Relaxed structures: I4mm BaSrTi2O6(100) [perovskite (110)] on Fm-3m Li2S(110)

1 cell of BaSrTi2O6(100) on 2 of Li2S(110), with [010] along [001]; the film is strained by +1.5% and +1.0% in the plane and +0.0% along its normal. The learned potential PET-MAD placed the film on the substrate, for up to three pairs of terminations. DFT then relaxed up to 6 Å on each side of the interface, with the rest of the substrate held and the rest of the film rigid, and the same atoms of each slab alone.

The interface (7 Ba, 36 Li, 42 O, 18 S, 7 Sr and 14 Ti atoms), relaxed in r2SCAN+rVV10:
124
Lattice="0 5.6598 0 -8.0042 0 0 0 0 50.4" pbc="T T F"
S -8 0 6.912
S -3.998 0 6.912
Li -6.001 1.264 6.982
Li -1.999 1.264 6.982
Li -6.001 4.395 6.976
Li -1.998 4.395 6.976
S -6.002 2.831 8.842
S -2 2.831 8.842
Li -4.002 1.399 8.884
Li 0 1.399 8.884
Li -4.002 4.262 8.885
Li 0 4.262 8.885
S -8.003 0 10.89
S -4.001 0 10.89
Li -6.003 1.413 10.873
Li -2.001 1.413 10.873
Li -6.001 4.248 10.872
Li -1.999 4.248 10.872
Li -4.002 1.415 12.864
Li 0 1.415 12.864
S -6.003 2.83 12.864
S -2.001 2.83 12.864
Li -4.002 4.245 12.864
Li 0 4.245 12.864
S -4.002 0 14.865
S 0 0 14.865
Li -6.003 1.415 14.865
Li -2.001 1.415 14.865
Li -6.003 4.245 14.865
Li -2.001 4.245 14.865
Li -4.002 1.415 16.866
Li 0 1.415 16.866
S -6.003 2.83 16.866
S -2.001 2.83 16.866
Li -4.002 4.245 16.866
Li 0 4.245 16.866
Li -5.999 1.407 18.867
Li -2.003 1.407 18.868
Li -5.998 4.241 18.869
Li -2.006 4.241 18.87
S -4.001 5.654 18.88
S 0 5.654 18.856
Li -8.001 1.393 20.868
Li -3.997 1.399 20.898
S -5.995 2.819 20.857
S -2.007 2.818 20.863
Li -0.003 4.233 20.859
Li -4.002 4.252 20.907
S -0.001 5.617 22.828
Li -5.974 1.472 22.878
Li -1.985 1.465 22.886
Li -6.02 4.109 22.912
Li -2.001 4.102 22.923
S -4.001 5.657 22.97
O -5.969 2.733 24.403
O -1.956 2.717 24.425
Ba -7.902 1.154 25.599
Sr -3.889 1.209 25.652
Ti -5.827 3.784 25.847
Ti -1.843 3.787 25.864
O -3.965 3.914 25.893
O -7.98 4.039 25.976
O -5.863 5.544 26.925
O -2.048 5.548 26.925
O -5.974 2.577 27.204
O -1.909 2.574 27.212
O -7.979 1.036 28.465
Ti -5.833 0.965 28.468
Ti -1.838 0.962 28.468
Ba -3.895 3.874 28.537
O -3.975 1.094 28.557
Sr -7.874 3.809 28.551
O -5.968 5.283 29.8
O -1.935 5.292 29.816
O -5.968 2.481 29.911
O -1.933 2.466 29.919
Ba -7.893 0.997 31.268
Sr -3.864 0.97 31.272
Ti -5.844 3.768 31.27
Ti -1.841 3.767 31.27
O -7.977 3.891 31.264
O -3.976 3.915 31.264
O -5.955 2.496 32.648
O -1.947 2.485 32.638
O -5.95 5.315 32.675
O -1.954 5.325 32.665
Ti -5.843 0.937 34.058
Ti -1.842 0.938 34.058
O -7.978 1.085 34.052
O -3.975 1.061 34.052
Sr -7.866 3.8 34.06
Ba -3.891 3.827 34.057
O -5.949 5.315 35.427
O -1.953 5.326 35.437
O -5.957 2.495 35.454
O -1.948 2.485 35.464
Ba -7.893 0.997 36.845
Sr -3.864 0.97 36.849
Ti -5.844 3.768 36.847
Ti -1.841 3.767 36.847
O -7.977 3.891 36.841
O -3.976 3.915 36.841
O -5.955 2.496 38.225
O -1.947 2.485 38.215
O -1.954 5.325 38.242
O -5.95 5.315 38.252
O -3.974 1.025 39.633
Ti -1.821 1.035 39.631
O -7.98 1.09 39.632
Sr -7.855 3.849 39.608
Ba -3.889 3.831 39.595
Ti -5.848 0.932 39.65
O -5.971 2.552 40.847
O -1.852 5.149 40.857
O -5.962 5.443 41.128
O -1.989 2.245 41.194
Ti -5.862 3.544 42.347
O -3.966 3.908 42.343
Ti -1.888 4.085 42.325
Sr -3.897 0.95 42.351
O -7.935 3.819 42.421
Ba -7.93 1.018 42.576
O -5.796 2.223 43.486
O -2.009 5.365 43.509

The strained slab of I4mm BaSrTi2O6(100) [perovskite (110)] alone (7 Ba, 42 O, 7 Sr and 14 Ti atoms), relaxed in r2SCAN+rVV10:
70
Lattice="0 5.6598 0 -8.0042 0 0 0 0 32" pbc="T T F"
O -5.789 2.259 6.568
O -2.054 2.259 6.571
Ba -7.916 0.975 7.449
O -7.935 3.906 7.583
O -3.93 4.045 7.64
Sr -3.913 0.968 7.726
Ti -5.887 3.583 7.688
Ti -1.932 3.582 7.69
O -5.94 5.453 8.905
O -1.927 5.456 8.907
O -5.963 2.574 9.181
O -1.896 2.573 9.184
Ti -5.868 0.907 10.403
Ti -1.826 0.91 10.4
O -3.968 1.034 10.408
O -7.955 1.051 10.398
Sr -7.888 3.785 10.44
Ba -3.901 3.836 10.453
O -5.963 5.252 11.746
O -1.927 5.266 11.757
O -5.942 2.441 11.858
O -1.95 2.432 11.864
Sr -3.861 0.937 13.207
Ba -7.89 0.964 13.203
Ti -5.841 3.735 13.205
Ti -1.838 3.734 13.205
O -7.974 3.858 13.199
O -3.973 3.882 13.199
O -5.952 2.463 14.583
O -1.944 2.452 14.573
O -5.947 5.282 14.61
O -1.951 5.292 14.6
Ti -5.84 0.904 15.993
Ti -1.839 0.905 15.993
O -3.972 1.028 15.987
O -7.975 1.052 15.987
Sr -7.863 3.767 15.995
Ba -3.888 3.794 15.992
O -5.953 2.462 17.389
O -1.945 2.452 17.399
O -5.946 5.282 17.362
O -1.95 5.293 17.372
Sr -3.861 0.937 18.784
Ba -7.89 0.964 18.78
Ti -5.841 3.735 18.782
Ti -1.838 3.734 18.782
O -7.974 3.858 18.776
O -3.973 3.882 18.776
O -5.952 2.463 20.16
O -1.944 2.452 20.151
O -5.947 5.282 20.187
O -1.951 5.292 20.177
Sr -7.852 3.817 21.543
Ba -3.886 3.799 21.53
Ti -5.845 0.899 21.585
O -3.97 0.992 21.568
Ti -1.817 1.002 21.566
O -7.977 1.057 21.567
O -5.967 2.519 22.782
O -1.848 5.117 22.792
O -1.986 2.212 23.129
O -5.959 5.41 23.063
Sr -3.894 0.917 24.286
Ti -5.859 3.512 24.282
O -3.962 3.875 24.278
Ti -1.884 4.052 24.26
O -7.932 3.786 24.356
Ba -7.927 0.985 24.511
O -5.793 2.19 25.421
O -2.006 5.332 25.444
